Relaxed surfaces of Li4TaO5 (I4/m)

Miller indices refer to the conventional cell with roughly a = 6.7 Å, c = 4.1 Å. A slab's termination, or an adsorbate's site, needn't be the most stable one. Unless it was free, the lattice is the bulk crystal's, which may come from another functional.

A (111) slab (28 Li, 35 O and 7 Ta atoms, net moment 3 μB), relaxed in r2SCAN with the first 27 atoms held:
70
Lattice="7.8035 0 0 -2.1266 7.5081 0 0 0 25.5669" pbc="T T F"
O 2.251 6.359 10.734
O -0.524 7.468 10.933
Li 4.612 3.802 11.005
O 6.74 0.804 11.345
Ta 1.775 4.558 11.345
Li -1.062 5.314 11.685
O 4.074 1.648 11.757
O 1.299 2.757 11.957
Li 4.176 6.345 12.07
Li 1.149 7.33 12.16
O 6.153 3.409 12.274
Li 0.711 0.852 12.545
O 3.378 4.518 12.473
Ta 5.677 1.608 12.885
O 0.712 5.362 12.885
Li 2.84 2.364 13.225
O 5.849 6.206 13.297
O 3.075 7.315 13.497
Li 0.274 3.394 13.61
Li 5.051 4.379 13.7
O 2.251 0.459 13.814
O 7.28 1.568 14.013
Li 2.486 5.41 14.085
O 4.614 2.412 14.425
Ta -0.351 6.166 14.425
O 1.947 3.256 14.837
Li 4.615 6.922 14.765
O 3.345 4.357 6.486
Li 4.655 0.027 7.594
O 3.397 1.5 7.64
O 2.546 4.879 7.64
Li 1.649 0.827 7.715
Ta 3.728 3.268 8.064
Li 6.582 1.865 8.27
O 5.517 3.375 8.393
O -0.919 6.677 8.386
O 6.08 0.148 8.737
Li 0.993 3.536 8.819
O 0.49 1.772 8.94
Li -1.372 4.911 9.028
Li 3.512 5.922 9.381
Li 0.5 6.427 9.733
Ta -2.035 7.449 9.715
O 2.905 3.557 9.811
O 0.212 4.551 10.134
O 5.166 5.671 10.291
Li 5.081 0.57 10.381
Li 2.388 1.762 10.764
Li -0.338 2.735 10.921
Li 3.825 0.412 14.941
Li 1.14 1.535 15.077
O -0.886 4.409 15.075
O 3.893 5.081 15.534
Li 6.46 2.683 15.679
O 1.137 6.172 15.75
Ta 3.609 3.119 15.853
O -1.586 7.001 15.935
Li 0.676 4.012 16.093
Li 5.612 4.947 16.431
O 3.159 1.446 16.651
Li 2.862 6.176 16.661
O 0.116 2.252 16.853
O 5.055 3.27 17.102
Li 0.414 7.301 17.265
Ta -0.092 0.517 17.42
O 5.89 0.071 17.593
Li 4.732 1.557 17.79
O 2.176 4.142 17.992
O 1.125 0.018 18.645
O 2.108 3.576 19.056

A (110) slab (12 Li, 15 O and 3 Ta atoms, net moment 3 μB), relaxed in r2SCAN with the first 10 atoms held:
30
Lattice="4.0737 0 0 2.0368 4.7064 0 0 0 27.9794" pbc="T T F"
Li 2.037 1.108 12.156
O 4.074 0.935 12.266
Li 4.074 2.873 12.882
O 2.037 2.983 13.055
Ta 0 0 13.99
O 2.037 0 13.99
O 4.074 1.723 14.924
Li 2.037 1.833 15.098
O 2.037 3.772 15.713
Li 4.074 3.599 15.823
O 2.037 0.909 7.524
Li 4.074 1.283 7.49
O 4.074 3.097 8.194
Li 2.037 2.843 8.437
O 4.074 0.003 9.29
Ta 4.074 4.696 9.362
O 2.037 1.761 10.135
Li 4.074 1.831 10.478
O 4.074 3.736 10.997
Li 2.037 3.584 11.143
Li 4.074 1.123 16.836
O 2.037 0.97 16.982
Li 2.037 2.876 17.502
O 4.074 2.945 17.844
Ta 2.037 0.01 18.617
O 2.037 4.703 18.689
Li 4.074 1.863 19.542
O 2.037 1.61 19.785
Li 2.037 3.424 20.489
O 4.074 3.798 20.455

A (111) slab (28 Li, 35 O and 7 Ta atoms, net moment 3 μB), relaxed in r2SCAN with the first 26 atoms held:
70
Lattice="7.8035 0 0 -2.1266 7.5081 0 0 0 26.3959" pbc="T T F"
O 3.378 4.518 11.246
Li 0.711 0.852 11.318
Ta 5.677 1.608 11.658
O 0.712 5.362 11.658
Li 2.84 2.364 11.998
O 5.849 6.206 12.07
O 3.075 7.315 12.27
Li 0.274 3.394 12.383
Li 5.051 4.379 12.473
O 2.251 0.459 12.586
O 7.28 1.568 12.786
Li 2.486 5.41 12.858
O 4.614 2.412 13.198
Ta -0.351 6.166 13.198
Li 4.615 6.922 13.538
O 1.947 3.256 13.61
O -0.827 4.365 13.81
Li 4.176 0.444 13.923
Li 1.149 1.429 14.013
O 4.026 5.017 14.126
O 1.251 6.126 14.326
Li 6.387 2.46 14.398
Ta 3.55 3.216 14.738
O -1.415 6.97 14.738
Li 0.713 3.972 15.078
O 5.849 0.306 15.15
Li 3.497 5.138 7.679
O 6.503 1.776 7.828
O 4.94 6.223 7.822
Li 0.172 6.324 8.119
O 2.215 6.854 8.249
Ta 7.486 0.357 8.484
O 1.537 0.482 8.486
Li 4.811 1.255 8.617
O 2.908 3.715 8.705
Li -0.846 3.258 9.004
O 0.19 4.792 9.086
Li 2.468 1.858 9.323
O 2.306 6.449 9.516
Li 4.364 3.501 10.036
Ta 1.77 4.316 10.103
O 6.861 0.508 10.26
O 4.113 1.585 10.404
O 1.294 2.616 10.683
Li -0.954 5.111 10.65
O 6.098 3.343 10.833
Li 4.186 6.317 11.123
Li 1.437 7.358 11.241
Li 5.664 4.974 15.155
Li 2.915 6.015 15.273
O 3.129 1.481 15.563
O 0.13 2.207 15.713
Li 0.251 7.221 15.746
O 5.114 3.238 15.992
O 2.366 4.316 16.136
Ta 7.457 0.507 16.293
Li 4.864 1.322 16.36
O 4.795 5.883 16.88
Li 6.759 2.966 17.073
O 1.233 0.032 17.309
Li 2.27 1.566 17.392
O 6.319 1.109 17.691
Li 4.416 3.569 17.779
O -0.113 4.342 17.909
Ta 1.741 4.467 17.912
O 4.886 5.478 18.147
Li -0.875 6.008 18.277
O 2.724 3.048 18.568
O 2.161 6.109 18.574
Li 3.603 7.194 18.716

A (100) slab (16 Li, 20 O and 4 Ta atoms, net moment 4 μB), relaxed in r2SCAN with the first 16 atoms held:
40
Lattice="4.0737 0 0 0 6.6558 0 0 0 27.5212" pbc="T T F"
O 2.037 3.886 11.409
Li 0 3.841 11.609
O 0 1.879 12.3
Li 2.037 2.08 12.345
Ta 0 0 12.858
O 2.037 0 12.858
Li 2.037 4.576 13.371
O 0 4.776 13.415
Li 0 2.815 14.106
O 2.037 2.77 14.306
O 0 0.558 14.737
Li 2.037 0.513 14.937
O 2.037 5.207 15.628
Li 0 5.408 15.673
O 0 3.328 16.186
Ta 2.037 3.328 16.186
Li 0 2.301 7.668
O 2.037 2.494 7.763
O 0 0.439 8.016
Li 2.037 0.382 8.204
O 2.037 5.204 8.886
Li 0 5.492 9.084
O 0 3.359 9.518
Ta 2.037 3.455 9.56
O 2.037 1.437 9.913
Li 0 1.363 10.327
Li 2.037 6.094 10.757
O 0 6.122 10.967
Li 0 1.233 16.531
O 2.037 1.445 16.805
Li 2.037 6.205 17.29
O 0 6.152 17.48
O 2.037 3.513 18.225
Li 0 3.408 18.788
Li 2.037 1.806 19.247
Ta 0 6.458 19.283
O 2.037 6.457 19.35
O 0 1.66 19.604
Li 2.037 4.633 20.145
O 0 4.819 20.224

A (130) slab (20 Li, 25 O and 5 Ta atoms, net moment 3 μB), relaxed in r2SCAN with the first 18 atoms held:
50
Lattice="4.0737 0 0 2.0368 10.5238 0 0 0 25.1298" pbc="T T F"
Li 4.074 2.399 10.699
O 2.037 2.603 10.678
O 2.037 5.333 11.161
Li 4.074 5.354 11.366
O 2.037 8.419 11.66
Ta 4.074 8.419 11.66
Li 2.037 0.96 11.953
O 4.074 0.981 12.158
O 4.074 3.711 12.641
Li 2.037 3.916 12.62
Li 2.037 6.608 12.804
O 4.074 6.812 12.783
O 4.074 9.542 13.266
Li 2.037 9.563 13.47
O 2.037 2.105 13.764
Ta 4.074 2.105 13.764
Li 4.074 5.17 14.058
O 2.037 5.191 14.262
O 4.074 10.486 6.908
Ta 2.037 10.46 7.356
O 2.037 3.281 7.832
Li 4.074 3.176 7.88
O 2.037 8.965 8.279
O 2.037 5.726 8.354
O 4.074 1.18 8.645
Li 4.074 6.02 8.589
Li 4.074 8.823 8.952
Li 2.037 1.157 9.441
O 4.074 4.18 9.545
Ta 2.037 4.203 9.656
Li 2.037 7.043 10.045
O 4.074 7.308 9.996
O 4.074 10.03 10.42
Li 2.037 10.231 10.79
Li 4.074 7.905 14.377
Li 2.037 0.277 14.648
O 2.037 7.973 14.842
O 4.074 0.458 14.904
Li 2.037 3.457 15.391
O 4.074 3.103 15.499
Ta 2.037 6.176 15.895
O 4.074 6.293 15.925
Li 2.038 9.482 16.088
Li 4.074 1.485 16.475
O 4.073 9.985 16.699
Li 4.074 4.389 16.891
O 2.04 0.756 17.033
O 2.037 4.713 17.048
O 2.038 7.792 17.131
Li 4.075 7.9 17.236
